Relaxed surfaces of Ag2HgSnTe4 (I-4)

Miller indices refer to the conventional cell with roughly a = 6.5 Å, c = 12.8 Å. A slab's termination, or an adsorbate's site, needn't be the most stable one. Unless it was free, the lattice is the bulk crystal's, which may come from another functional.

A (101) slab with O added as an adsorbate (Ag4Hg2OSn2Te8), relaxed in r2SCAN+rVV10 with the first 11 atoms held:
17
Lattice="6.4595 0 0 -3.2297 7.1628 0 0 0 25.2347" pbc="T T F"
Te 2.2 6.388 6.383
Ag 0.122 4.937 7.105
Ag 3.627 0.679 7.74
Te 4.707 3.34 8.058
Sn 3.255 5.606 8.839
Te 1.646 0.62 9.531
Hg 0 2.794 10.274
Te 1.643 4.969 11.019
Ag 0 7.103 11.716
Te 4.814 2.102 12.465
Ag 3.23 4.25 13.157
O 0.034 2.299 13.469
Te -1.359 6.182 13.939
Sn 0.737 1.326 15.06
Hg 1.006 5.626 15.36
Te 2.468 3.362 15.772
Te 5.137 0.734 16.702

A (101) slab with O added as an adsorbate (Ag4Hg2OSn2Te8), relaxed in r2SCAN+rVV10 with the first 11 atoms held:
17
Lattice="6.4595 0 0 -3.2297 7.1628 0 0 0 25.2347" pbc="T T F"
Te 4.926 0.905 6.004
Te 1.809 3.501 7.306
Hg 0.561 5.954 7.326
Sn 0.061 1.513 8.114
Te -1.679 6.435 8.939
Ag 3.23 4.25 9.578
Te 4.814 2.102 10.27
Ag 0 7.103 11.019
Te 1.643 4.969 11.716
Hg 0 2.794 12.461
Te 1.646 0.62 13.204
Sn 3.414 5.49 13.814
Te 4.81 3.259 14.697
Ag 3.482 0.729 15.135
O 3.036 5.695 15.766
Ag -0.292 5.141 16.014
Te 1.719 6.587 16.938

A (101) slab with O added as an adsorbate (Ag4Hg2OSn2Te8), relaxed in r2SCAN+rVV10 with the first 11 atoms held:
17
Lattice="6.4595 0 0 -3.2297 7.1628 0 0 0 25.2347" pbc="T T F"
Te 2.2 6.388 6.383
Ag 0.122 4.937 7.105
Ag 3.627 0.679 7.74
Te 4.707 3.34 8.058
Sn 3.255 5.606 8.839
Te 1.646 0.62 9.531
Hg 0 2.794 10.274
Te 1.643 4.969 11.019
Ag 0 7.103 11.716
Te 4.814 2.102 12.465
Ag 3.23 4.25 13.157
Te -1.762 6.495 13.684
Sn 0.129 1.625 14.627
Hg 0.263 6.011 15.4
Te 1.873 3.606 15.508
O 3.41 5.733 16.582
Te 5.54 0.048 16.853

A (101) slab with S added as an adsorbate (Ag4Hg2SSn2Te8), relaxed in r2SCAN+rVV10 with the first 11 atoms held:
17
Lattice="6.4595 0 0 -3.2297 7.1628 0 0 0 25.2347" pbc="T T F"
Te 4.926 0.905 6.004
Te 1.809 3.501 7.306
Hg 0.561 5.954 7.326
Sn 0.061 1.513 8.114
Te -1.679 6.435 8.939
Ag 3.23 4.25 9.578
Te 4.814 2.102 10.27
Ag 0 7.103 11.019
Te 1.643 4.969 11.716
Hg 0 2.794 12.461
Te 1.646 0.62 13.204
Sn 3.296 5.553 13.877
Te 4.632 3.216 14.683
Ag 2.813 0.601 15.57
Ag -0.368 4.901 16.081
Te 2.788 7.122 16.163
S 0.719 6.591 17.382

A (101) slab with S added as an adsorbate (Ag4Hg2SSn2Te8), relaxed in r2SCAN+rVV10 with the first 11 atoms held:
17
Lattice="6.4595 0 0 -3.2297 7.1628 0 0 0 25.2347" pbc="T T F"
Te 4.926 0.905 6.004
Te 1.809 3.501 7.306
Hg 0.561 5.954 7.326
Sn 0.061 1.513 8.114
Te -1.679 6.435 8.939
Ag 3.23 4.25 9.578
Te 4.814 2.102 10.27
Ag 0 7.103 11.019
Te 1.643 4.969 11.716
Hg 0 2.794 12.461
Te 1.646 0.62 13.204
Sn 3.272 5.569 13.845
Te -1.451 3.607 14.858
Ag 3.685 1.106 14.993
Ag -0.977 6.108 16.24
Te 1.896 6.239 16.236
S 0.468 0.317 17.187

A (101) slab with S added as an adsorbate (Ag4Hg2SSn2Te8), relaxed in r2SCAN+rVV10 with the first 11 atoms held:
17
Lattice="6.4595 0 0 -3.2297 7.1628 0 0 0 25.2347" pbc="T T F"
Te 2.2 6.388 6.383
Ag 0.122 4.937 7.105
Ag 3.627 0.679 7.74
Te 4.707 3.34 8.058
Sn 3.255 5.606 8.839
Te 1.646 0.62 9.531
Hg 0 2.794 10.274
Te 1.643 4.969 11.019
Ag 0 7.103 11.716
Te 4.814 2.102 12.465
Ag 3.23 4.25 13.157
Te -1.776 6.538 13.663
Sn 0.227 1.754 14.598
Hg 0.281 5.895 15.28
Te 2.044 3.75 15.681
Te 5.28 0.424 16.791
S 3.465 5.737 17.087

A (101) slab with S added as an adsorbate (Ag4Hg2SSn2Te8), relaxed in r2SCAN+rVV10 with the first 11 atoms held:
17
Lattice="6.4595 0 0 -3.2297 7.1628 0 0 0 25.2347" pbc="T T F"
Te 4.926 0.905 6.004
Te 1.809 3.501 7.306
Hg 0.561 5.954 7.326
Sn 0.061 1.513 8.114
Te -1.679 6.435 8.939
Ag 3.23 4.25 9.578
Te 4.814 2.102 10.27
Ag 0 7.103 11.019
Te 1.643 4.969 11.716
Hg 0 2.794 12.461
Te 1.646 0.62 13.204
Sn 3.32 5.537 13.842
Te -1.443 3.54 14.819
Ag 3.417 1.304 15.134
Te 2.382 5.484 16.515
Ag -1.41 6.189 16.605
S 0.753 7.15 17.185
